Relaxed structures from a DFT study of O2 adsorbed on GaN(0001), with OH on three in four of the top Ga atoms and H2O on the rest

They can include metastable forms and reference structures, such as a clean host or a free molecule. Learned potentials proposed many of the starting structures, and made any amorphous part.

A slab (Ga48H24N48O14, net moment 2 μB), relaxed in r2SCAN+rVV10 with the first 57 atoms held:
134
Lattice="11.0056 0 0 -5.5028 9.5311 0 0 0 29" pbc="T T F"
H 1.828 0.011 5
H -0.904 1.588 5.001
H 1.827 3.166 5.001
H 7.331 3.188 5
H 4.599 4.765 5.001
H 7.33 6.343 5
H 1.828 6.365 5.001
H -0.904 7.942 5.001
H 1.827 9.52 5.001
N 7.339 0.003 6.021
N 4.586 1.588 5.954
N 10.085 1.588 6.021
N 1.836 3.18 6.021
N 7.339 3.174 6.02
N -0.917 4.766 5.954
N 4.582 4.765 6.021
N -3.667 6.357 6.02
N 1.836 6.351 6.021
N -0.921 7.942 6.021
N 4.586 7.942 5.954
N -3.667 9.528 6.02
Ga 3.708 0.068 6.604
Ga 0.917 1.588 6.64
Ga 6.341 1.589 6.604
Ga 3.708 3.109 6.604
Ga -1.795 3.245 6.604
Ga 0.839 4.766 6.604
Ga 6.42 4.765 6.64
Ga -1.795 6.286 6.604
Ga 3.708 6.422 6.604
Ga 0.917 7.942 6.64
Ga 6.342 7.943 6.604
Ga 3.708 9.463 6.603
N 3.668 0 8.56
N 9.171 0 8.56
N 0.917 1.589 8.56
N 6.42 1.589 8.56
N -1.834 3.177 8.56
N 3.668 3.177 8.56
N 0.917 4.766 8.56
N 6.42 4.766 8.56
N -1.834 6.354 8.56
N 3.668 6.354 8.56
N -4.586 7.943 8.56
N 0.917 7.943 8.56
Ga 1.834 0 9.198
Ga 7.337 0 9.198
Ga -0.917 1.589 9.198
Ga 4.586 1.589 9.198
Ga 1.834 3.177 9.198
Ga 7.337 3.177 9.198
Ga -0.917 4.766 9.198
Ga 4.586 4.766 9.198
Ga -3.668 6.354 9.198
Ga 1.834 6.354 9.198
Ga -0.917 7.943 9.198
Ga 4.586 7.943 9.198
N -0.912 1.602 11.132
N 1.837 3.173 11.143
N 7.336 3.164 11.144
N -0.916 4.774 11.141
N 4.586 4.77 11.142
N 7.339 6.341 11.133
N 1.829 6.356 11.141
N -0.913 7.942 11.144
N 4.585 7.955 11.135
N -3.666 9.526 11.13
N 1.824 9.528 11.15
N 4.59 1.591 11.154
Ga 9.168 0.021 11.771
Ga 0.919 1.576 11.778
Ga 6.418 1.583 11.825
Ga -1.831 3.19 11.791
Ga 3.671 3.178 11.785
Ga 0.914 4.764 11.787
Ga 6.427 4.753 11.782
Ga -1.837 6.357 11.802
Ga 3.665 6.369 11.764
Ga -4.579 7.932 11.767
Ga 0.914 7.938 11.816
Ga -1.835 9.528 11.79
N 9.179 0.04 13.705
N 0.931 1.567 13.71
N -1.829 3.203 13.726
N 6.421 4.735 13.716
N 0.922 4.755 13.734
N -1.852 6.359 13.744
N 3.676 6.388 13.71
N 6.425 7.92 13.699
N -1.843 9.53 13.723
N 6.413 1.57 13.8
N 3.671 3.198 13.753
N 0.917 7.923 13.768
Ga 1.824 3.163 14.304
Ga 4.598 4.793 14.284
Ga 4.599 7.982 14.265
Ga -0.901 1.623 14.363
Ga 4.561 1.578 14.394
Ga 7.358 3.166 14.401
Ga -0.917 4.781 14.402
Ga 1.849 6.337 14.388
Ga 7.321 6.338 14.381
Ga -0.936 7.946 14.397
Ga -3.669 9.508 14.371
Ga 1.857 9.505 14.404
O 4.216 1.652 16.209
O -0.636 1.802 16.171
O 1.887 2.861 16.224
O 7.629 3.301 16.217
O -0.718 5.089 16.2
O 4.598 5.073 16.201
O 2.186 6.105 16.187
O 6.972 6.239 16.198
O -1.021 8.166 16.214
O 4.674 8.232 16.186
O -3.955 9.373 16.193
O 2.245 9.363 16.201
H 2.719 2.303 16.405
H 3.725 5.534 16.419
H 5.41 5.646 16.394
H 5.533 8.743 16.382
H 3.852 8.752 16.426
H 1.061 2.365 16.471
H 7.42 5.445 16.534
H 4.267 0.757 16.58
H 9.547 2.085 16.595
H 1.438 5.656 16.608
H -0.976 7.298 16.642
H -3.317 8.748 16.567
H 6.944 2.867 16.738
H -1.199 4.445 16.732
H 1.577 8.85 16.672
O 5.863 0.542 18.678
O 6.392 1.624 18.692

A slab (Ga48H24N48O14, net moment 2 μB), relaxed in r2SCAN+rVV10 with the first 57 atoms held:
134
Lattice="11.0056 0 0 -5.5028 9.5311 0 0 0 29" pbc="T T F"
H 1.828 0.011 5
H -0.904 1.588 5.001
H 1.827 3.166 5.001
H 7.331 3.188 5
H 4.599 4.765 5.001
H 7.33 6.343 5
H 1.828 6.365 5.001
H -0.904 7.942 5.001
H 1.827 9.52 5.001
N 7.339 0.003 6.021
N 4.586 1.588 5.954
N 10.085 1.588 6.021
N 1.836 3.18 6.021
N 7.339 3.174 6.02
N -0.917 4.766 5.954
N 4.582 4.765 6.021
N -3.667 6.357 6.02
N 1.836 6.351 6.021
N -0.921 7.942 6.021
N 4.586 7.942 5.954
N -3.667 9.528 6.02
Ga 3.708 0.068 6.604
Ga 0.917 1.588 6.64
Ga 6.341 1.589 6.604
Ga 3.708 3.109 6.604
Ga -1.795 3.245 6.604
Ga 0.839 4.766 6.604
Ga 6.42 4.765 6.64
Ga -1.795 6.286 6.604
Ga 3.708 6.422 6.604
Ga 0.917 7.942 6.64
Ga 6.342 7.943 6.604
Ga 3.708 9.463 6.603
N 3.668 0 8.56
N 9.171 0 8.56
N 0.917 1.589 8.56
N 6.42 1.589 8.56
N -1.834 3.177 8.56
N 3.668 3.177 8.56
N 0.917 4.766 8.56
N 6.42 4.766 8.56
N -1.834 6.354 8.56
N 3.668 6.354 8.56
N -4.586 7.943 8.56
N 0.917 7.943 8.56
Ga 1.834 0 9.198
Ga 7.337 0 9.198
Ga -0.917 1.589 9.198
Ga 4.586 1.589 9.198
Ga 1.834 3.177 9.198
Ga 7.337 3.177 9.198
Ga -0.917 4.766 9.198
Ga 4.586 4.766 9.198
Ga -3.668 6.354 9.198
Ga 1.834 6.354 9.198
Ga -0.917 7.943 9.198
Ga 4.586 7.943 9.198
N -0.913 1.602 11.133
N 1.836 3.173 11.143
N 7.336 3.163 11.144
N -0.916 4.775 11.142
N 4.586 4.769 11.142
N 7.339 6.341 11.133
N 1.829 6.356 11.141
N -0.913 7.942 11.145
N 4.585 7.955 11.136
N -3.667 9.526 11.131
N 1.824 9.528 11.149
N 4.589 1.591 11.153
Ga 9.168 0.021 11.771
Ga 0.918 1.576 11.779
Ga 6.418 1.582 11.824
Ga -1.832 3.191 11.792
Ga 3.671 3.178 11.785
Ga 0.913 4.764 11.787
Ga 6.427 4.753 11.782
Ga -1.837 6.358 11.803
Ga 3.664 6.368 11.764
Ga -4.579 7.932 11.768
Ga 0.914 7.938 11.815
Ga -1.836 9.528 11.791
N 9.179 0.04 13.706
N 0.929 1.568 13.711
N -1.83 3.204 13.727
N 6.42 4.735 13.716
N 0.921 4.753 13.735
N -1.852 6.36 13.746
N 3.676 6.388 13.71
N 6.424 7.92 13.701
N -1.845 9.53 13.725
N 6.412 1.569 13.797
N 3.671 3.197 13.752
N 0.918 7.922 13.766
Ga 1.824 3.162 14.304
Ga 4.598 4.792 14.284
Ga 4.598 7.982 14.266
Ga -0.902 1.624 14.365
Ga 4.561 1.578 14.393
Ga 7.355 3.165 14.4
Ga -0.918 4.781 14.404
Ga 1.848 6.336 14.388
Ga 7.32 6.338 14.381
Ga -0.934 7.946 14.398
Ga -3.671 9.508 14.372
Ga 1.856 9.506 14.403
O 4.231 1.658 16.212
O -0.645 1.811 16.173
O 1.905 2.857 16.225
O 7.611 3.29 16.219
O -0.71 5.099 16.2
O 4.586 5.069 16.201
O 2.183 6.103 16.187
O 6.968 6.236 16.197
O -0.998 8.172 16.215
O 4.659 8.233 16.188
O -3.965 9.382 16.193
O 2.242 9.37 16.201
H 2.744 2.304 16.401
H 3.709 5.529 16.416
H 5.394 5.641 16.4
H 3.831 8.749 16.423
H 5.511 8.75 16.388
H 1.088 2.355 16.481
H 7.413 5.44 16.533
H 4.29 0.765 16.588
H 9.53 2.084 16.59
H 1.432 5.656 16.606
H -0.944 7.304 16.642
H -3.334 8.758 16.579
H 6.92 2.846 16.724
H -1.162 4.444 16.743
H 1.563 8.878 16.678
O -2.212 6.756 18.786
O -2.889 7.752 18.826

A slab (Ga48H24N48O14, net moment 2 μB), relaxed in r2SCAN+rVV10 with the first 57 atoms held:
134
Lattice="11.0056 0 0 -5.5028 9.5311 0 0 0 29" pbc="T T F"
H 1.828 0.011 5
H -0.904 1.588 5.001
H 1.827 3.166 5.001
H 7.331 3.188 5
H 4.599 4.765 5.001
H 7.33 6.343 5
H 1.828 6.365 5.001
H -0.904 7.942 5.001
H 1.827 9.52 5.001
N 7.339 0.003 6.021
N 4.586 1.588 5.954
N 10.085 1.588 6.021
N 1.836 3.18 6.021
N 7.339 3.174 6.02
N -0.917 4.766 5.954
N 4.582 4.765 6.021
N -3.667 6.357 6.02
N 1.836 6.351 6.021
N -0.921 7.942 6.021
N 4.586 7.942 5.954
N -3.667 9.528 6.02
Ga 3.708 0.068 6.604
Ga 0.917 1.588 6.64
Ga 6.341 1.589 6.604
Ga 3.708 3.109 6.604
Ga -1.795 3.245 6.604
Ga 0.839 4.766 6.604
Ga 6.42 4.765 6.64
Ga -1.795 6.286 6.604
Ga 3.708 6.422 6.604
Ga 0.917 7.942 6.64
Ga 6.342 7.943 6.604
Ga 3.708 9.463 6.603
N 3.668 0 8.56
N 9.171 0 8.56
N 0.917 1.589 8.56
N 6.42 1.589 8.56
N -1.834 3.177 8.56
N 3.668 3.177 8.56
N 0.917 4.766 8.56
N 6.42 4.766 8.56
N -1.834 6.354 8.56
N 3.668 6.354 8.56
N -4.586 7.943 8.56
N 0.917 7.943 8.56
Ga 1.834 0 9.198
Ga 7.337 0 9.198
Ga -0.917 1.589 9.198
Ga 4.586 1.589 9.198
Ga 1.834 3.177 9.198
Ga 7.337 3.177 9.198
Ga -0.917 4.766 9.198
Ga 4.586 4.766 9.198
Ga -3.668 6.354 9.198
Ga 1.834 6.354 9.198
Ga -0.917 7.943 9.198
Ga 4.586 7.943 9.198
N -0.913 1.603 11.133
N 1.836 3.172 11.144
N 7.335 3.164 11.142
N -0.916 4.775 11.142
N 4.587 4.77 11.142
N 7.34 6.342 11.134
N 1.828 6.356 11.142
N -0.913 7.943 11.145
N 4.585 7.955 11.136
N -3.668 9.526 11.132
N 1.825 9.526 11.148
N 4.587 1.591 11.152
Ga 9.168 0.023 11.773
Ga 0.916 1.577 11.781
Ga 6.418 1.58 11.819
Ga -1.834 3.192 11.791
Ga 3.672 3.179 11.784
Ga 0.914 4.763 11.789
Ga 6.428 4.753 11.783
Ga -1.835 6.359 11.803
Ga 3.664 6.369 11.765
Ga -4.579 7.932 11.77
Ga 0.914 7.938 11.816
Ga -1.837 9.529 11.791
N 3.655 -0.001 13.726
N 9.18 0.044 13.708
N 0.926 1.57 13.716
N -1.836 3.207 13.722
N 6.423 4.737 13.716
N 0.923 4.751 13.737
N -1.848 6.363 13.747
N 3.676 6.388 13.71
N 6.424 7.918 13.704
N 6.41 1.563 13.785
N 3.674 3.199 13.752
N 0.917 7.921 13.768
Ga 1.828 3.161 14.304
Ga 4.601 4.794 14.284
Ga 4.597 7.982 14.267
Ga -0.906 1.632 14.369
Ga 4.564 1.578 14.387
Ga 7.35 3.16 14.399
Ga -0.922 4.782 14.4
Ga 1.848 6.335 14.391
Ga 7.326 6.336 14.381
Ga -0.933 7.949 14.399
Ga -3.674 9.509 14.373
Ga 1.856 9.507 14.402
O 4.246 1.661 16.209
O -0.67 1.875 16.175
O 1.935 2.851 16.226
O 7.562 3.205 16.216
O -0.778 5.109 16.2
O 4.638 5.072 16.199
O 2.207 6.116 16.186
O 6.987 6.256 16.202
O -1.01 8.177 16.217
O 4.65 8.241 16.189
O -3.976 9.401 16.195
O 2.241 9.364 16.2
H 2.79 2.31 16.391
H 3.783 5.544 16.437
H 5.472 5.623 16.39
H 3.812 8.748 16.419
H 5.496 8.764 16.39
H 1.14 2.328 16.495
H 4.293 0.767 16.584
H 9.482 2.09 16.581
H 7.523 5.545 16.585
H 1.454 5.698 16.626
H -3.358 8.762 16.58
H 6.837 2.77 16.681
H -0.866 4.294 16.708
H -0.977 7.315 16.656
H 1.566 8.863 16.674
O -1.886 3.817 18.861
O -2.71 4.696 18.878

A slab (Ga48H24N48O14, net moment 2 μB), relaxed in r2SCAN+rVV10 with the first 57 atoms held:
134
Lattice="11.0056 0 0 -5.5028 9.5311 0 0 0 29" pbc="T T F"
H 1.828 0.011 5
H -0.904 1.588 5.001
H 1.827 3.166 5.001
H 7.331 3.188 5
H 4.599 4.765 5.001
H 7.33 6.343 5
H 1.828 6.365 5.001
H -0.904 7.942 5.001
H 1.827 9.52 5.001
N 7.339 0.003 6.021
N 4.586 1.588 5.954
N 10.085 1.588 6.021
N 1.836 3.18 6.021
N 7.339 3.174 6.02
N -0.917 4.766 5.954
N 4.582 4.765 6.021
N -3.667 6.357 6.02
N 1.836 6.351 6.021
N -0.921 7.942 6.021
N 4.586 7.942 5.954
N -3.667 9.528 6.02
Ga 3.708 0.068 6.604
Ga 0.917 1.588 6.64
Ga 6.341 1.589 6.604
Ga 3.708 3.109 6.604
Ga -1.795 3.245 6.604
Ga 0.839 4.766 6.604
Ga 6.42 4.765 6.64
Ga -1.795 6.286 6.604
Ga 3.708 6.422 6.604
Ga 0.917 7.942 6.64
Ga 6.342 7.943 6.604
Ga 3.708 9.463 6.603
N 3.668 0 8.56
N 9.171 0 8.56
N 0.917 1.589 8.56
N 6.42 1.589 8.56
N -1.834 3.177 8.56
N 3.668 3.177 8.56
N 0.917 4.766 8.56
N 6.42 4.766 8.56
N -1.834 6.354 8.56
N 3.668 6.354 8.56
N -4.586 7.943 8.56
N 0.917 7.943 8.56
Ga 1.834 0 9.198
Ga 7.337 0 9.198
Ga -0.917 1.589 9.198
Ga 4.586 1.589 9.198
Ga 1.834 3.177 9.198
Ga 7.337 3.177 9.198
Ga -0.917 4.766 9.198
Ga 4.586 4.766 9.198
Ga -3.668 6.354 9.198
Ga 1.834 6.354 9.198
Ga -0.917 7.943 9.198
Ga 4.586 7.943 9.198
N -0.913 1.602 11.132
N 1.837 3.172 11.144
N 7.335 3.163 11.142
N -0.916 4.775 11.142
N 4.587 4.77 11.142
N 7.34 6.341 11.134
N 1.828 6.355 11.142
N -0.912 7.943 11.144
N 4.585 7.955 11.136
N -3.668 9.526 11.132
N 1.825 9.527 11.148
N 4.588 1.591 11.153
Ga 9.168 0.022 11.772
Ga 0.917 1.577 11.78
Ga 6.418 1.581 11.821
Ga -1.834 3.191 11.791
Ga 3.672 3.179 11.785
Ga 0.914 4.763 11.79
Ga 6.429 4.753 11.784
Ga -1.836 6.359 11.801
Ga 3.665 6.368 11.765
Ga -4.58 7.931 11.769
Ga 0.915 7.938 11.816
Ga -1.836 9.528 11.791
N 9.18 0.042 13.707
N 0.927 1.569 13.714
N -1.834 3.205 13.723
N 6.424 4.736 13.717
N 0.921 4.751 13.739
N -1.849 6.363 13.744
N 3.676 6.387 13.71
N 6.423 7.918 13.703
N -1.847 9.53 13.725
N 6.411 1.565 13.79
N 3.674 3.199 13.753
N 0.918 7.921 13.767
Ga 1.827 3.16 14.305
Ga 4.601 4.794 14.285
Ga 4.596 7.981 14.266
Ga -0.905 1.629 14.366
Ga 4.564 1.577 14.388
Ga 7.353 3.16 14.403
Ga -0.924 4.782 14.4
Ga 1.848 6.335 14.392
Ga 7.325 6.337 14.38
Ga -0.933 7.948 14.398
Ga -3.673 9.508 14.373
Ga 1.857 9.506 14.403
O 4.239 1.655 16.21
O -0.66 1.855 16.172
O 1.933 2.846 16.225
O 7.583 3.221 16.22
O -0.792 5.111 16.2
O 4.639 5.075 16.199
O 2.206 6.119 16.186
O 6.987 6.255 16.201
O -1.005 8.174 16.216
O 4.651 8.236 16.188
O -3.971 9.393 16.195
O 2.243 9.363 16.201
H 2.788 2.301 16.39
H 3.783 5.546 16.437
H 5.472 5.628 16.389
H 3.814 8.744 16.418
H 5.498 8.759 16.388
H 1.135 2.327 16.493
H 4.284 0.759 16.582
H 9.496 2.077 16.583
H 7.514 5.531 16.574
H 1.456 5.703 16.634
H -3.354 8.751 16.575
H 6.871 2.779 16.695
H -0.981 4.319 16.715
H -0.976 7.311 16.652
H 1.568 8.862 16.676
O 0.291 3.682 18.824
O 1.016 4.644 18.841

A slab (Ga48H24N48O14), relaxed in r2SCAN+rVV10 with the first 57 atoms held:
134
Lattice="11.0056 0 0 -5.5028 9.5311 0 0 0 29" pbc="T T F"
H 1.828 0.011 5
H -0.904 1.588 5.001
H 1.827 3.166 5.001
H 7.331 3.188 5
H 4.599 4.765 5.001
H 7.33 6.343 5
H 1.828 6.365 5.001
H -0.904 7.942 5.001
H 1.827 9.52 5.001
N 7.339 0.003 6.021
N 4.586 1.588 5.954
N 10.085 1.588 6.021
N 1.836 3.18 6.021
N 7.339 3.174 6.02
N -0.917 4.766 5.954
N 4.582 4.765 6.021
N -3.667 6.357 6.02
N 1.836 6.351 6.021
N -0.921 7.942 6.021
N 4.586 7.942 5.954
N -3.667 9.528 6.02
Ga 3.708 0.068 6.604
Ga 0.917 1.588 6.64
Ga 6.341 1.589 6.604
Ga 3.708 3.109 6.604
Ga -1.795 3.245 6.604
Ga 0.839 4.766 6.604
Ga 6.42 4.765 6.64
Ga -1.795 6.286 6.604
Ga 3.708 6.422 6.604
Ga 0.917 7.942 6.64
Ga 6.342 7.943 6.604
Ga 3.708 9.463 6.603
N 3.668 0 8.56
N 9.171 0 8.56
N 0.917 1.589 8.56
N 6.42 1.589 8.56
N -1.834 3.177 8.56
N 3.668 3.177 8.56
N 0.917 4.766 8.56
N 6.42 4.766 8.56
N -1.834 6.354 8.56
N 3.668 6.354 8.56
N -4.586 7.943 8.56
N 0.917 7.943 8.56
Ga 1.834 0 9.198
Ga 7.337 0 9.198
Ga -0.917 1.589 9.198
Ga 4.586 1.589 9.198
Ga 1.834 3.177 9.198
Ga 7.337 3.177 9.198
Ga -0.917 4.766 9.198
Ga 4.586 4.766 9.198
Ga -3.668 6.354 9.198
Ga 1.834 6.354 9.198
Ga -0.917 7.943 9.198
Ga 4.586 7.943 9.198
N 7.328 0.001 11.146
N -0.908 1.598 11.13
N 1.832 3.177 11.143
N 7.334 3.164 11.146
N -0.92 4.774 11.136
N 4.59 4.767 11.145
N 7.33 6.341 11.134
N 1.833 6.352 11.137
N -0.912 7.942 11.145
N 4.581 7.954 11.133
N -3.657 9.527 11.134
N 4.585 1.59 11.162
Ga 9.168 0.02 11.771
Ga 0.923 1.576 11.778
Ga 6.418 1.583 11.824
Ga -1.83 3.185 11.785
Ga 3.665 3.183 11.785
Ga 0.907 4.769 11.787
Ga 6.428 4.752 11.797
Ga -1.844 6.356 11.792
Ga 3.667 6.365 11.769
Ga 0.922 7.936 11.802
Ga 6.421 7.939 11.763
Ga -1.829 9.524 11.805
N 9.177 0.04 13.706
N 0.941 1.565 13.709
N -1.824 3.188 13.711
N 6.425 4.73 13.741
N 0.903 4.766 13.732
N -1.866 6.356 13.727
N 3.681 6.381 13.711
N 0.932 7.919 13.739
N 6.415 7.937 13.688
N 6.411 1.568 13.802
N 3.654 3.206 13.754
N -1.823 9.515 13.764
Ga 1.807 3.177 14.302
Ga 4.597 4.79 14.311
Ga 4.596 7.977 14.272
Ga -0.895 1.616 14.355
Ga 4.566 1.59 14.377
Ga 7.371 3.159 14.414
Ga -0.936 4.775 14.391
Ga 1.85 6.336 14.393
Ga 7.313 6.345 14.375
Ga -0.908 7.911 14.381
Ga -3.666 9.498 14.38
Ga 1.854 9.501 14.394
O -0.621 1.776 16.176
O 4.138 1.932 16.17
O 1.65 2.974 16.225
O 7.763 3.155 16.198
O -0.815 5.004 16.204
O 4.686 5.078 16.212
O 2.224 6.068 16.175
O 6.931 6.311 16.18
O -0.752 7.813 16.207
O 4.519 8.223 16.196
O -3.928 9.194 16.175
O 2.215 9.273 16.191
H 0.766 2.467 16.397
H 5.521 5.656 16.384
H 3.603 8.683 16.37
H 2.45 2.492 16.548
H 3.83 5.535 16.459
H -0.836 6.871 16.465
H -3.981 7.219 16.517
H 5.271 8.803 16.471
H 9.594 2.184 16.569
H -1.607 4.636 16.624
H 1.496 5.633 16.638
H 1.509 8.801 16.652
H 2.244 0.044 16.767
H 7.023 3 16.794
O 4.855 1.149 17.159
H -1.279 8.903 17.177
O 3.948 0.199 17.695

A slab (Ga48H24N48O14, net moment 2 μB), relaxed in r2SCAN+rVV10 with the first 57 atoms held:
134
Lattice="11.0056 0 0 -5.5028 9.5311 0 0 0 29" pbc="T T F"
H 1.828 0.011 5
H -0.904 1.588 5.001
H 1.827 3.166 5.001
H 7.331 3.188 5
H 4.599 4.765 5.001
H 7.33 6.343 5
H 1.828 6.365 5.001
H -0.904 7.942 5.001
H 1.827 9.52 5.001
N 7.339 0.003 6.021
N 4.586 1.588 5.954
N 10.085 1.588 6.021
N 1.836 3.18 6.021
N 7.339 3.174 6.02
N -0.917 4.766 5.954
N 4.582 4.765 6.021
N -3.667 6.357 6.02
N 1.836 6.351 6.021
N -0.921 7.942 6.021
N 4.586 7.942 5.954
N -3.667 9.528 6.02
Ga 3.708 0.068 6.604
Ga 0.917 1.588 6.64
Ga 6.341 1.589 6.604
Ga 3.708 3.109 6.604
Ga -1.795 3.245 6.604
Ga 0.839 4.766 6.604
Ga 6.42 4.765 6.64
Ga -1.795 6.286 6.604
Ga 3.708 6.422 6.604
Ga 0.917 7.942 6.64
Ga 6.342 7.943 6.604
Ga 3.708 9.463 6.603
N 3.668 0 8.56
N 9.171 0 8.56
N 0.917 1.589 8.56
N 6.42 1.589 8.56
N -1.834 3.177 8.56
N 3.668 3.177 8.56
N 0.917 4.766 8.56
N 6.42 4.766 8.56
N -1.834 6.354 8.56
N 3.668 6.354 8.56
N -4.586 7.943 8.56
N 0.917 7.943 8.56
Ga 1.834 0 9.198
Ga 7.337 0 9.198
Ga -0.917 1.589 9.198
Ga 4.586 1.589 9.198
Ga 1.834 3.177 9.198
Ga 7.337 3.177 9.198
Ga -0.917 4.766 9.198
Ga 4.586 4.766 9.198
Ga -3.668 6.354 9.198
Ga 1.834 6.354 9.198
Ga -0.917 7.943 9.198
Ga 4.586 7.943 9.198
N -0.913 1.603 11.133
N 1.836 3.172 11.144
N 7.335 3.163 11.143
N -0.916 4.775 11.142
N 4.587 4.769 11.142
N 7.34 6.341 11.134
N 1.828 6.355 11.142
N -0.913 7.943 11.145
N 4.585 7.955 11.136
N -3.668 9.526 11.132
N 1.825 9.527 11.148
N 4.588 1.591 11.153
Ga 9.168 0.022 11.771
Ga 0.917 1.577 11.78
Ga 6.418 1.581 11.821
Ga -1.833 3.191 11.792
Ga 3.672 3.178 11.785
Ga 0.913 4.763 11.789
Ga 6.428 4.753 11.783
Ga -1.835 6.358 11.802
Ga 3.664 6.368 11.764
Ga -4.58 7.931 11.768
Ga 0.915 7.938 11.815
Ga -1.836 9.528 11.792
N 9.179 0.042 13.706
N 0.927 1.569 13.714
N -1.833 3.204 13.725
N 6.423 4.736 13.717
N 0.921 4.751 13.738
N -1.848 6.362 13.745
N 3.676 6.386 13.709
N 6.423 7.918 13.701
N -1.847 9.529 13.727
N 6.411 1.566 13.791
N 3.673 3.198 13.753
N 0.919 7.921 13.765
Ga 1.827 3.161 14.306
Ga 4.6 4.793 14.284
Ga 4.596 7.981 14.265
Ga -0.905 1.627 14.366
Ga 4.563 1.577 14.39
Ga 7.353 3.161 14.403
Ga -0.922 4.781 14.403
Ga 1.848 6.335 14.39
Ga 7.325 6.337 14.379
Ga -0.932 7.947 14.399
Ga -3.674 9.507 14.372
Ga 1.856 9.506 14.401
O 4.239 1.666 16.21
O -0.664 1.844 16.174
O 1.923 2.849 16.227
O 7.589 3.237 16.22
O -0.769 5.108 16.203
O 4.629 5.075 16.2
O 2.201 6.107 16.185
O 6.987 6.263 16.201
O -0.989 8.167 16.216
O 4.643 8.234 16.187
O -3.978 9.385 16.193
O 2.238 9.362 16.2
H 2.776 2.306 16.396
H 3.766 5.541 16.432
H 5.453 5.634 16.392
H 3.803 8.74 16.415
H 5.486 8.762 16.387
H 1.122 2.333 16.492
H 4.289 0.776 16.595
H 9.492 2.07 16.582
H 7.501 5.529 16.573
H 1.448 5.68 16.619
H -0.967 7.3 16.647
H -3.387 8.714 16.564
H 6.871 2.812 16.704
H -1.002 4.334 16.725
H 1.556 8.868 16.673
O 3.397 0.091 18.909
O -2.601 8.524 18.937
